Relaxed structures: Cmcm ZrSi2(021) on R-3m Bi2Se3(0001)

3 cells of ZrSi2(021) on 6 of Bi2Se3(0001), with [1-12] along [1-210]; the film is strained by +0.6% and −2.6% in the plane and +0.6% along its normal. The learned potential PET-MAD placed the film on the substrate, for up to three pairs of terminations. DFT then relaxed up to 6 Å on each side of the interface, with the rest of the substrate held and the rest of the film rigid, and the same atoms of each slab alone.

The interface (36 Bi, 54 Se, 48 Si and 24 Zr atoms), relaxed in r2SCAN+rVV10:
162
Lattice="-8.2951 0 0 2.0738 -10.7757 0 0 0 53.76" pbc="T T F"
Se -6.213 -10.769 6.537
Se -2.066 -10.769 6.537
Se -4.139 -7.177 6.537
Se 0.008 -7.177 6.537
Se -6.213 -3.585 6.537
Se -2.066 -3.585 6.537
Bi -4.141 -9.572 8.076
Bi 0.006 -9.572 8.076
Bi -6.215 -5.98 8.076
Bi -2.067 -5.98 8.076
Bi -4.141 -2.388 8.076
Bi 0.006 -2.388 8.076
Se -6.216 -8.378 10.012
Se -2.069 -8.378 10.012
Se -4.143 -4.786 10.012
Se 0.005 -4.786 10.012
Se -6.216 -1.194 10.012
Se -2.069 -1.194 10.012
Bi -4.148 -7.184 11.931
Bi 0 -7.184 11.931
Bi -6.221 -3.592 11.931
Bi -2.074 -3.592 11.931
Bi -4.148 0 11.931
Bi 0 0 11.931
Se -4.148 -9.578 13.49
Se 0 -9.578 13.49
Se -6.221 -5.986 13.49
Se -2.074 -5.986 13.49
Se -4.148 -2.395 13.49
Se 0 -2.395 13.49
Se -6.221 -8.381 16.237
Se -2.074 -8.381 16.237
Se -4.148 -4.789 16.237
Se 0 -4.789 16.237
Se -6.221 -1.197 16.237
Se -2.074 -1.197 16.237
Bi -4.148 -7.184 17.795
Bi 0 -7.184 17.795
Bi -6.221 -3.592 17.795
Bi -2.074 -3.592 17.795
Bi -4.148 0 17.795
Bi 0 0 17.795
Se -4.148 -9.578 19.731
Se 0 -9.578 19.731
Se -6.221 -5.986 19.731
Se -2.074 -5.986 19.731
Se -4.148 -2.395 19.731
Se 0 -2.395 19.731
Bi -6.221 -8.381 21.666
Bi -2.074 -8.381 21.666
Bi -4.148 -4.789 21.666
Bi 0 -4.789 21.666
Bi -6.221 -1.197 21.666
Bi -2.074 -1.197 21.666
Se -4.148 -7.184 23.225
Se 0 -7.184 23.225
Se -6.221 -3.592 23.225
Se -2.074 -3.592 23.225
Se -4.148 0 23.225
Se 0 0 23.225
Se -4.148 -9.578 25.972
Se 0 -9.578 25.972
Se -6.221 -5.986 25.972
Se -2.074 -5.986 25.972
Se -4.148 -2.395 25.972
Se 0 -2.395 25.972
Bi -6.221 -8.381 27.53
Bi -2.074 -8.381 27.53
Bi -4.148 -4.789 27.53
Bi 0 -4.789 27.53
Bi -6.221 -1.197 27.53
Bi -2.074 -1.197 27.53
Se -4.167 -7.221 29.424
Se -6.23 -3.561 29.427
Se -6.211 -10.741 29.46
Se -0.031 -7.206 29.479
Se -2.1 -3.578 29.508
Se -4.064 -0.066 29.557
Bi -0.001 -9.446 31.33
Bi -5.933 -5.897 31.289
Bi -4.09 -9.603 31.386
Bi -2.419 -5.897 31.398
Bi -0.08 -2.373 31.37
Bi -4.178 -2.429 31.63
Se -6.052 -8.253 32.885
Se -0.09 -4.717 32.924
Se -2.118 -8.269 33.037
Se -6.264 -1.12 33.046
Se -2.066 -1.202 33.063
Se -4.239 -4.473 33.743
Si 0.382 -3.264 35.05
Si 1.721 -10.343 35.104
Si 1.043 -6.768 35.151
Si -3.925 -0.36 35.533
Si -2.568 -7.588 35.566
Si -3.164 -3.985 35.729
Zr -5.181 -8.181 36.139
Zr -6.549 -1.015 36.059
Zr -5.85 -4.597 36.194
Zr -1.605 -1.764 36.286
Zr -0.253 -8.946 36.412
Zr -0.931 -5.385 36.411
Si -2.94 -9.57 37.017
Si -4.325 -2.319 37.012
Si -3.65 -5.993 37.075
Si -6.296 -10.332 37.427
Si -7.683 -3.116 37.427
Si -6.996 -6.73 37.47
Si -0.816 -7.222 38.398
Si -1.488 -3.598 38.374
Si -2.194 -0.05 38.363
Si -5.514 -0.765 38.748
Si -4.112 -7.958 38.755
Si -4.821 -4.356 38.782
Zr 1.553 -8.551 39.437
Zr 0.846 -4.946 39.442
Zr 0.159 -1.358 39.445
Zr -1.915 -9.338 39.709
Zr -2.606 -5.732 39.711
Zr -3.298 -2.148 39.71
Si -4.551 -9.935 40.407
Si -5.242 -6.343 40.407
Si -5.933 -2.751 40.407
Si 0.436 -10.658 40.746
Si -0.256 -7.066 40.746
Si -0.947 -3.475 40.746
Si -2.373 -7.566 41.708
Si -3.064 -3.975 41.708
Si -3.756 -0.383 41.708
Si -5.683 -8.295 42.047
Si -6.374 -4.703 42.047
Si -7.065 -1.111 42.047
Zr -0.018 -8.896 42.72
Zr -0.709 -5.304 42.72
Zr -1.4 -1.712 42.72
Zr -3.489 -9.682 42.99
Zr -4.181 -6.09 42.99
Zr -4.872 -2.499 42.99
Si -6.105 -10.279 43.663
Si -6.796 -6.687 43.663
Si -7.488 -3.095 43.663
Si -1.773 -7.412 44.087
Si -2.465 -3.82 44.087
Si -3.156 -0.228 44.087
Si -3.913 -7.912 45.011
Si -4.604 -4.321 45.011
Si -5.296 -0.729 45.011
Si 0.987 -8.66 45.386
Si 0.296 -5.068 45.386
Si -0.395 -1.476 45.386
Zr -1.662 -9.273 46.103
Zr -2.353 -5.681 46.103
Zr -3.044 -2.089 46.103
Zr -5.082 -10.04 46.267
Zr -5.773 -6.449 46.267
Zr -6.464 -2.857 46.267
Si 0.661 -10.602 46.876
Si -0.031 -7.01 46.876
Si -0.722 -3.418 46.876
Si -3.721 -7.87 47.34
Si -4.413 -4.278 47.34
Si -5.104 -0.686 47.34

The strained slab of Cmcm ZrSi2(021) alone (48 Si and 24 Zr atoms), relaxed in r2SCAN+rVV10:
72
Lattice="-8.2951 0 0 2.0738 -10.7757 0 0 0 25.6" pbc="T T F"
Si 1.769 -10.38 6.679
Si 1.078 -6.788 6.679
Si 0.387 -3.196 6.679
Si -2.596 -7.64 7.094
Si -3.287 -4.048 7.094
Si -3.978 -0.456 7.095
Zr -5.16 -8.207 7.775
Zr -5.851 -4.615 7.775
Zr -6.542 -1.023 7.775
Zr -0.261 -8.981 7.944
Zr -0.952 -5.389 7.944
Zr -1.643 -1.797 7.944
Si -2.915 -9.598 8.607
Si -3.606 -6.006 8.606
Si -4.298 -2.414 8.606
Si 1.939 -10.35 9.002
Si 1.248 -6.758 9.002
Si 0.557 -3.166 9.002
Si -0.863 -7.244 9.938
Si -1.554 -3.652 9.938
Si -2.245 -0.06 9.938
Si -4.117 -7.955 10.351
Si -4.808 -4.363 10.351
Si -5.5 -0.771 10.351
Zr 1.549 -8.557 11.014
Zr 0.857 -4.965 11.014
Zr 0.166 -1.374 11.014
Zr -1.912 -9.348 11.314
Zr -2.603 -5.756 11.314
Zr -3.295 -2.164 11.314
Si -4.547 -9.949 11.985
Si -5.238 -6.357 11.985
Si -5.929 -2.765 11.985
Si 0.439 -10.673 12.324
Si -0.252 -7.081 12.324
Si -0.943 -3.489 12.324
Si -2.369 -7.581 13.286
Si -3.061 -3.989 13.286
Si -3.752 -0.398 13.286
Si -5.679 -8.31 13.625
Si -6.37 -4.718 13.625
Si -7.062 -1.126 13.625
Zr -0.014 -8.91 14.298
Zr -0.705 -5.319 14.298
Zr -1.397 -1.727 14.298
Zr -3.486 -9.697 14.568
Zr -4.177 -6.105 14.568
Zr -4.868 -2.513 14.568
Si -6.101 -10.293 15.242
Si -6.793 -6.702 15.242
Si -7.484 -3.11 15.242
Si -1.77 -7.427 15.665
Si -2.461 -3.835 15.665
Si -3.152 -0.243 15.665
Si -3.909 -7.927 16.588
Si -4.601 -4.335 16.588
Si -5.292 -0.743 16.588
Si 0.991 -8.675 16.964
Si 0.3 -5.083 16.964
Si -0.392 -1.491 16.964
Zr -1.658 -9.288 17.681
Zr -2.349 -5.696 17.681
Zr -3.041 -2.104 17.681
Zr -5.078 -10.055 17.845
Zr -5.769 -6.463 17.845
Zr -6.46 -2.871 17.845
Si 0.664 -10.617 18.454
Si -0.027 -7.025 18.454
Si -0.718 -3.433 18.454
Si -3.718 -7.885 18.918
Si -4.409 -4.293 18.918
Si -5.1 -0.701 18.918
